Relaxed surfaces of GaHf4C2In (P-6m2)

Miller indices refer to the conventional cell with roughly a = 3.3 Å, c = 14.3 Å. A slab's termination, or an adsorbate's site, needn't be the most stable one. Unless it was free, the lattice is the bulk crystal's, which may come from another functional.

A (0001) slab (2 C, 1 Ga, 4 Hf and 1 In atoms), relaxed in PBEsol with the first 3 atoms held:
8
Lattice="3.2711 0 0 -1.6356 2.8329 0 0 0 26.8356" pbc="T T F"
Ga 0 1.889 12.185
Hf 1.636 0.944 14.418
C 0 0 15.655
Hf 0 1.889 7.489
C 0 0 8.722
Hf 1.636 0.944 9.959
Hf 0 1.889 16.884
In 1.636 0.944 19.352

A (10-10) slab (8 C, 4 Ga, 16 Hf and 4 In atoms), relaxed in PBEsol with the first 16 atoms held:
32
Lattice="3.2711 0 0 0 14.3002 0 0 0 27.2757" pbc="T T F"
Hf 1.636 2.232 11.277
In 1.636 7.15 11.277
Hf 1.636 12.068 11.277
C 0 3.469 12.221
C 0 10.831 12.221
Ga 1.636 0 13.166
Hf 1.636 4.685 13.166
Hf 1.636 9.615 13.166
Hf 0 2.232 14.11
In 0 7.15 14.11
Hf 0 12.068 14.11
C 1.636 3.469 15.054
C 1.636 10.831 15.054
Ga 0 0 15.999
Hf 0 4.685 15.999
Hf 0 9.615 15.999
Ga 1.636 0 8.069
Hf 0 2.251 8.58
Hf 0 12.049 8.58
C 1.636 3.534 9.353
C 1.636 10.766 9.353
Ga 0 0 10.405
Hf 0 4.693 10.364
Hf 0 9.607 10.364
Hf 1.636 2.233 16.903
In 1.636 7.15 16.941
Hf 1.636 12.067 16.903
C 0 3.43 17.943
C 0 10.87 17.943
Hf 1.636 4.671 18.72
Hf 1.636 9.629 18.72
In 0 7.15 19.673

A (10-11) slab (8 C, 4 Ga, 16 Hf and 4 In atoms), relaxed in PBEsol with the first 13 atoms held:
32
Lattice="3.2711 0 0 1.6356 14.5781 0 0 0 27.0259" pbc="T T F"
C 1.636 10.074 11.457
Hf 1.636 1.272 11.639
Hf 3.271 8.697 12.147
In 1.636 6.096 12.595
C 3.271 2.302 12.806
Ga 3.271 13.294 13.058
Hf 1.636 10.921 13.55
Hf 1.636 3.312 13.968
C 3.271 9.524 14.236
Hf 3.271 0.722 14.418
Hf 1.636 8.147 14.926
In 3.271 5.546 15.373
C 1.636 1.751 15.584
Ga 3.271 14.26 7.994
Hf 1.636 11.974 8.118
C 3.271 10.576 8.647
Hf 3.271 1.772 8.952
Hf 1.636 9.241 9.396
In 3.271 6.638 9.848
C 1.636 2.825 9.98
Ga 1.636 13.836 10.325
Hf 3.271 11.487 10.786
Hf 3.271 3.853 11.143
Ga 1.636 12.75 15.794
Hf 3.271 10.369 16.29
Hf 3.271 2.786 16.754
Hf 1.636 0.174 17.143
C 1.636 8.999 17.083
Hf 3.271 7.624 17.583
In 1.636 5.093 18.243
C 3.271 1.125 18.417
Hf 1.636 2.229 19.292

A (20-21) slab (16 C, 8 Ga, 32 Hf and 8 In atoms), relaxed in PBEsol with the first 28 atoms held:
64
Lattice="3.2711 0 0 1.6356 28.7404 0 0 0 28.1476" pbc="T T F"
Ga 3.271 13.858 11.729
C 1.636 24.73 11.857
In 1.636 6.65 11.964
Hf 3.271 18.521 12.19
Hf 1.636 11.544 12.448
C 3.271 2.894 12.54
Hf 3.271 23.426 12.676
Hf 1.636 15.986 12.888
Ga 3.271 28.089 13.138
C 3.271 10.22 13.266
In 1.636 20.881 13.373
Hf 1.636 4.011 13.6
C 3.271 17.124 13.95
Hf 1.636 25.775 13.858
Hf 1.636 8.916 14.086
Hf 3.271 1.477 14.298
Ga 1.636 13.579 14.548
C 3.271 24.451 14.676
In 3.271 6.371 14.783
Hf 1.636 18.242 15.009
Hf 3.271 11.265 15.267
C 1.636 2.615 15.359
Hf 1.636 23.147 15.495
Hf 3.271 15.707 15.707
Ga 1.636 27.81 15.957
C 1.636 9.941 16.085
In 3.271 20.601 16.192
Hf 3.271 3.732 16.419
Ga 3.271 28.599 8.057
Hf 1.636 26.317 8.355
Hf 3.271 2.038 8.8
C 3.271 24.971 9.01
Ga 1.636 14.064 9.39
C 1.636 3.231 9.702
Hf 3.271 11.775 9.749
Hf 1.636 23.709 9.881
Hf 3.271 16.256 10.174
C 1.636 10.434 10.405
Ga 1.636 28.363 10.385
In 3.271 21.158 10.588
Hf 3.271 4.286 10.818
C 1.636 17.389 11.106
Hf 3.271 26.074 11.054
Hf 3.271 9.182 11.301
Hf 1.636 1.733 11.489
Hf 3.271 25.488 16.641
C 1.636 16.846 16.753
Hf 3.271 8.62 16.9
Hf 1.636 1.203 17.076
Ga 3.271 13.302 17.315
In 1.636 6.084 17.601
C 1.636 24.196 17.561
Hf 3.271 17.987 17.829
Hf 1.636 10.982 18.041
C 3.271 2.29 18.23
Hf 3.271 22.88 18.194
Hf 1.636 15.426 18.463
C 3.271 9.692 18.957
Hf 1.636 3.446 19.127
In 1.636 20.424 19.092
Hf 1.636 8.379 19.609
C 3.271 16.492 19.643
In 3.271 5.82 20.323
Hf 1.636 17.673 20.407
